Relaxed structures: Fm-3m SrCl2(110) on Fm-3m HfO2(110)

1 cell of SrCl2(110) on 2 of HfO2(110), with [1-10] along [001]; the film is strained by +2.3% and +2.3% in the plane and −2.3% along its normal. The learned potential PET-MAD placed the film on the substrate, for up to three pairs of terminations. DFT then relaxed up to 6 Å on each side of the interface, with the rest of the substrate held and the rest of the film rigid, and the same atoms of each slab alone.

The interface (16 Cl, 22 Hf, 44 O and 8 Sr atoms), relaxed in r2SCAN+rVV10:
90
Lattice="0 5.0379 0 -7.1247 0 0 0 0 50.4" pbc="T T F"
O -5.343 1.212 6.633
O -1.781 1.212 6.633
O -5.343 3.824 6.63
O -1.781 3.824 6.63
Hf -7.124 5.034 6.888
Hf -3.561 5.034 6.888
Hf -5.342 2.517 8.285
Hf -1.779 2.517 8.285
O -7.124 1.262 8.457
O -3.561 1.262 8.457
O -7.123 3.763 8.456
O -3.56 3.763 8.456
O -5.343 1.262 10.237
O -1.78 1.262 10.237
O -5.343 3.783 10.237
O -1.781 3.783 10.237
Hf -3.563 0 10.309
Hf -0.001 0 10.309
O -3.562 1.26 12.023
O 0 1.26 12.023
Hf -5.343 2.519 12.023
Hf -1.781 2.519 12.023
O -3.562 3.779 12.023
O 0 3.779 12.023
Hf -3.562 0 13.804
Hf 0 0 13.804
O -5.343 1.26 13.804
O -1.781 1.26 13.804
O -5.343 3.779 13.804
O -1.781 3.779 13.804
O -3.562 1.26 15.585
O 0 1.26 15.585
Hf -5.343 2.519 15.585
Hf -1.781 2.519 15.585
O -3.562 3.779 15.585
O 0 3.779 15.585
Hf -3.562 0 17.366
Hf 0 0 17.366
O -5.343 1.26 17.366
O -1.781 1.26 17.366
O -5.343 3.779 17.366
O -1.781 3.779 17.366
O -3.562 1.26 19.147
O 0 1.26 19.147
Hf -5.343 2.519 19.147
Hf -1.781 2.519 19.147
O -3.562 3.779 19.147
O 0 3.779 19.147
Hf -7.121 0.03 20.877
Hf -3.565 0.03 20.877
O -5.343 4.014 20.908
O -1.781 4.001 20.927
O -5.344 1.497 20.965
O -1.781 1.477 20.967
O -7.096 1.064 22.739
O -3.591 1.064 22.738
O -7.111 3.566 22.75
O -3.576 3.566 22.751
Hf -5.343 2.402 22.915
Hf -1.781 2.408 22.893
Hf -3.512 4.899 24.354
Hf -0.05 4.897 24.354
O -1.782 1.152 24.507
O -1.781 3.741 24.541
O -5.342 1.197 24.616
O -5.344 3.748 24.626
Sr -5.343 2.43 26.771
Cl -7.094 4.957 26.967
Cl -3.592 4.956 26.967
Cl -3.537 2.437 29.284
Cl -0.024 2.437 29.284
Sr -1.781 4.957 29.343
Sr -5.343 2.438 31.695
Cl -7.103 4.956 31.695
Cl -3.585 4.957 31.695
Cl -3.54 2.438 34.101
Cl -0.023 2.438 34.1
Sr -1.781 4.957 34.1
Sr -5.343 2.438 36.506
Cl -7.103 4.956 36.506
Cl -3.585 4.957 36.506
Cl -3.54 2.438 38.912
Cl -0.023 2.438 38.911
Sr -1.781 4.957 38.911
Cl -7.07 4.957 41.272
Cl -3.619 4.958 41.273
Sr -5.342 2.44 41.432
Sr -1.781 4.962 43.464
Cl -3.468 2.442 43.777
Cl -0.094 2.44 43.769

The strained slab of Fm-3m SrCl2(110) alone (16 Cl and 8 Sr atoms), relaxed in r2SCAN+rVV10:
24
Lattice="0 5.0379 0 -7.1247 0 0 0 0 30.24" pbc="T T F"
Cl -7.03 4.963 6.647
Cl -3.656 4.962 6.654
Sr -5.342 2.447 6.958
Sr -1.778 4.962 8.99
Cl -3.505 2.442 9.151
Cl -0.053 2.442 9.151
Sr -5.342 2.441 11.511
Cl -7.101 4.959 11.511
Cl -3.584 4.96 11.511
Cl -3.539 2.441 13.917
Cl -0.021 2.441 13.916
Sr -1.779 4.96 13.916
Sr -5.342 2.441 16.322
Cl -7.101 4.959 16.322
Cl -3.584 4.96 16.322
Cl -3.539 2.441 18.728
Cl -0.021 2.441 18.727
Sr -1.779 4.96 18.727
Cl -7.069 4.96 21.087
Cl -3.617 4.961 21.089
Sr -5.341 2.443 21.247
Sr -1.78 4.965 23.28
Cl -3.466 2.445 23.593
Cl -0.092 2.443 23.585
